Relaxed structures: Pnnm RuP2(001) on 4H SiC(10-10)

2 cells of RuP2(001) on 2 of SiC(10-10), with [010] along [1-210]; the film is strained by +4.3% and −1.4% in the plane and +0.3% along its normal. The learned potential PET-MAD placed the film on the substrate, for up to three pairs of terminations. DFT then relaxed up to 6 Å on each side of the interface, with the rest of the substrate held and the rest of the film rigid, and the same atoms of each slab alone.

The interface (56 C, 64 P, 32 Ru and 56 Si atoms), relaxed in r2SCAN+rVV10:
208
Lattice="6.1479 0 0 0 10.0628 0 0 0 53.76" pbc="T T F"
C 1.536 0.694 6.625
C 4.61 0.694 6.625
Si 1.536 2.399 6.687
Si 4.61 2.399 6.687
C 3.072 3.258 7.244
C 6.146 3.258 7.244
Si 3.072 9.985 7.234
Si 6.146 9.985 7.234
Si 3.072 5.066 7.54
Si 6.146 5.066 7.54
C 3.071 8.194 7.471
C 6.146 8.194 7.471
Si 1.535 7.62 8.206
Si 4.609 7.62 8.206
C 1.536 5.689 8.278
C 4.61 5.689 8.278
C 3.073 0.627 9.152
C 6.147 0.627 9.152
Si 0 2.467 9.187
Si 3.074 2.467 9.187
Si 1.536 0.002 10.023
Si 4.61 0.002 10.023
C 1.536 3.169 10.01
C 4.61 3.169 10.01
Si 1.537 5.047 10.082
Si 4.611 5.047 10.082
C 1.536 8.179 10.059
C 4.61 8.179 10.059
C 3.073 5.664 10.927
C 6.147 5.664 10.927
Si 0 7.579 10.921
Si 3.074 7.579 10.921
C 1.537 0.625 11.816
C 4.611 0.625 11.816
Si 1.537 2.516 11.816
Si 4.611 2.516 11.816
Si 0 0.001 12.704
Si 3.074 0.001 12.704
C 0 3.147 12.704
C 3.074 3.147 12.704
Si 0 5.033 12.704
Si 3.074 5.033 12.704
C 0 8.178 12.704
C 3.074 8.178 12.704
C 1.537 5.656 13.591
C 4.611 5.656 13.591
Si 1.537 7.548 13.591
Si 4.611 7.548 13.591
C 0 0.625 14.479
C 3.074 0.625 14.479
Si 0 2.516 14.479
Si 3.074 2.516 14.479
Si 1.537 0.001 15.366
Si 4.611 0.001 15.366
C 1.537 3.147 15.366
C 4.611 3.147 15.366
Si 1.537 5.033 15.366
Si 4.611 5.033 15.366
C 1.537 8.178 15.366
C 4.611 8.178 15.366
C 0 5.656 16.253
C 3.074 5.656 16.253
Si 0 7.548 16.253
Si 3.074 7.548 16.253
C 1.537 0.625 17.141
C 4.611 0.625 17.141
Si 1.537 2.516 17.141
Si 4.611 2.516 17.141
Si 0 0.001 18.028
Si 3.074 0.001 18.028
C 0 3.147 18.028
C 3.074 3.147 18.028
Si 0 5.033 18.028
Si 3.074 5.033 18.028
C 0 8.178 18.028
C 3.074 8.178 18.028
C 1.537 5.656 18.915
C 4.611 5.656 18.915
Si 1.537 7.548 18.915
Si 4.611 7.548 18.915
C 3.056 0.631 19.815
C 6.125 0.629 19.816
Si 3.065 2.525 19.834
Si 6.145 2.523 19.835
Si 1.512 0.025 20.701
Si 4.585 0.019 20.713
C 4.604 3.134 20.729
Si 1.551 5.017 20.672
Si 4.632 5.017 20.666
C 1.534 8.198 20.687
C 4.61 8.196 20.692
C 1.535 3.137 20.752
C 3.1 5.647 21.509
C 0.024 5.679 21.506
Si 0.005 7.538 21.528
Si 3.073 7.518 21.521
C 1.476 0.635 22.492
C 4.541 0.64 22.533
Si 1.497 2.539 22.608
Si 4.618 2.543 22.569
Si 0.037 5.017 23.269
Si 3.167 5.039 23.274
C 3.074 8.137 23.295
C 0.001 8.178 23.337
Si 2.986 10.012 23.346
Si 6.081 0.007 23.362
C 3.075 3.158 23.443
C 6.119 3.191 23.424
C 4.699 5.609 24.134
C 1.617 5.67 24.076
Si 4.62 7.407 24.116
Si 1.542 7.498 24.16
P 3.327 3.185 25.336
Ru 5.968 8.949 25.536
P 2.216 9.966 25.51
Ru 5.62 3.976 25.64
P 1.705 4.803 25.676
P 3.626 8.307 26.084
P 5.094 0.695 26.88
P 0.446 2.332 26.904
Ru 2.715 1.544 27.044
P 4.961 5.628 27.027
P 0.431 7.237 27.05
Ru 2.698 6.458 27.123
Ru 5.842 9.045 28.444
P 3.536 3.185 28.48
Ru 5.793 3.97 28.512
P 1.947 4.762 28.527
P 3.531 8.295 28.504
P 1.941 9.905 28.45
P 5.037 0.673 29.902
Ru 2.74 1.474 29.933
P 0.449 2.281 29.913
P 5.05 5.712 29.909
Ru 2.762 6.552 29.927
P 0.466 7.338 29.916
P 3.531 3.198 31.368
Ru 5.822 4.003 31.369
P 1.973 4.806 31.368
P 3.531 8.229 31.368
Ru 5.822 9.034 31.369
P 1.973 9.837 31.368
P 5.042 0.675 32.818
Ru 2.75 1.486 32.819
P 0.454 2.297 32.819
P 5.042 5.706 32.818
Ru 2.75 6.518 32.819
P 0.454 7.329 32.819
P 3.531 3.198 34.267
Ru 5.822 4.003 34.268
P 1.973 4.806 34.267
P 3.531 8.229 34.267
Ru 5.822 9.034 34.268
P 1.973 9.837 34.267
P 5.042 0.675 35.716
Ru 2.75 1.486 35.717
P 0.454 2.297 35.717
P 5.042 5.706 35.716
Ru 2.75 6.518 35.717
P 0.454 7.329 35.717
P 3.531 3.198 37.166
Ru 5.822 4.003 37.167
P 1.973 4.806 37.165
P 3.531 8.229 37.166
Ru 5.822 9.034 37.167
P 1.973 9.837 37.165
P 5.042 0.675 38.615
Ru 2.75 1.486 38.616
P 0.454 2.297 38.616
P 5.042 5.706 38.615
Ru 2.75 6.518 38.616
P 0.454 7.329 38.616
P 3.531 3.198 40.064
Ru 5.822 4.003 40.065
P 1.973 4.806 40.064
P 3.531 8.229 40.064
Ru 5.822 9.034 40.065
P 1.973 9.837 40.064
P 5.042 0.675 41.514
Ru 2.75 1.486 41.514
P 0.454 2.297 41.515
P 5.042 5.706 41.514
Ru 2.75 6.518 41.514
P 0.454 7.329 41.515
P 3.527 3.193 42.947
P 1.975 4.808 42.947
P 3.527 8.224 42.947
P 1.975 9.84 42.947
Ru 5.822 4.002 42.967
Ru 5.822 9.033 42.967
P 5.027 0.685 44.396
Ru 2.751 1.485 44.371
P 0.464 2.284 44.393
P 5.027 5.717 44.396
Ru 2.751 6.516 44.371
P 0.464 7.315 44.393
Ru 5.824 4 45.814
Ru 5.824 9.032 45.814
P 3.536 3.189 45.861
P 1.967 4.808 45.855
P 3.536 8.221 45.861
P 1.967 9.839 45.855
P 5.011 0.739 47.147
Ru 2.745 1.483 47.127
P 0.489 2.23 47.128
P 5.011 5.77 47.147
Ru 2.745 6.514 47.127
P 0.489 7.261 47.128

The strained slab of Pnnm RuP2(001) alone (64 P and 32 Ru atoms), relaxed in r2SCAN+rVV10:
96
Lattice="6.1479 0 0 0 10.0628 0 0 0 34.56" pbc="T T F"
P 3.671 3.259 6.453
Ru 5.918 3.994 6.516
P 2.018 4.728 6.454
P 3.671 8.29 6.453
Ru 5.918 9.026 6.516
P 2.018 9.759 6.454
P 5.129 0.64 7.829
P 0.56 2.317 7.829
P 5.129 5.672 7.829
P 0.56 7.348 7.829
Ru 2.844 1.478 7.863
Ru 2.844 6.51 7.863
P 3.627 3.181 9.304
Ru 5.918 3.994 9.336
P 2.061 4.807 9.305
P 3.627 8.213 9.304
Ru 5.918 9.026 9.336
P 2.062 9.839 9.305
P 5.132 0.671 10.758
Ru 2.845 1.479 10.757
P 0.557 2.287 10.759
P 5.132 5.702 10.758
Ru 2.845 6.511 10.757
P 0.557 7.318 10.759
P 3.626 3.19 12.201
Ru 5.916 3.995 12.203
P 2.068 4.798 12.201
P 3.626 8.221 12.201
Ru 5.916 9.026 12.203
P 2.068 9.829 12.201
P 5.136 0.667 13.651
Ru 2.845 1.478 13.652
P 0.548 2.289 13.652
P 5.136 5.698 13.651
Ru 2.845 6.51 13.652
P 0.548 7.321 13.652
P 3.626 3.19 15.1
Ru 5.916 3.995 15.101
P 2.068 4.798 15.1
P 3.626 8.221 15.1
Ru 5.916 9.026 15.101
P 2.068 9.829 15.1
P 5.136 0.667 16.549
P 5.136 5.698 16.549
Ru 2.845 1.478 16.55
P 0.548 2.289 16.551
Ru 2.845 6.51 16.55
P 0.548 7.321 16.551
P 3.626 3.19 17.999
Ru 5.916 3.995 18
P 2.068 4.798 17.999
P 3.626 8.221 17.999
Ru 5.916 9.026 18
P 2.068 9.829 17.999
P 5.136 0.667 19.448
Ru 2.845 1.478 19.449
P 0.548 2.289 19.449
P 5.136 5.698 19.448
Ru 2.845 6.51 19.449
P 0.548 7.321 19.449
P 3.626 3.19 20.897
Ru 5.916 3.995 20.899
P 2.068 4.798 20.897
P 3.626 8.221 20.897
Ru 5.916 9.026 20.899
P 2.068 9.829 20.897
P 5.136 0.667 22.347
Ru 2.845 1.478 22.348
P 0.548 2.289 22.348
P 5.136 5.698 22.347
Ru 2.845 6.51 22.348
P 0.548 7.321 22.348
P 3.622 3.185 23.78
Ru 5.917 3.994 23.8
P 2.07 4.8 23.78
P 3.622 8.216 23.78
Ru 5.917 9.025 23.8
P 2.07 9.832 23.78
P 5.122 0.678 25.229
Ru 2.846 1.477 25.204
P 0.559 2.276 25.227
P 5.122 5.709 25.229
Ru 2.846 6.508 25.204
P 0.559 7.307 25.227
Ru 5.919 3.992 26.647
Ru 5.919 9.024 26.647
P 3.631 3.182 26.694
P 2.062 4.8 26.688
P 3.631 8.213 26.694
P 2.062 9.831 26.688
P 5.106 0.731 27.98
Ru 2.84 1.475 27.96
P 0.583 2.222 27.961
P 5.106 5.762 27.98
Ru 2.84 6.506 27.96
P 0.583 7.253 27.961
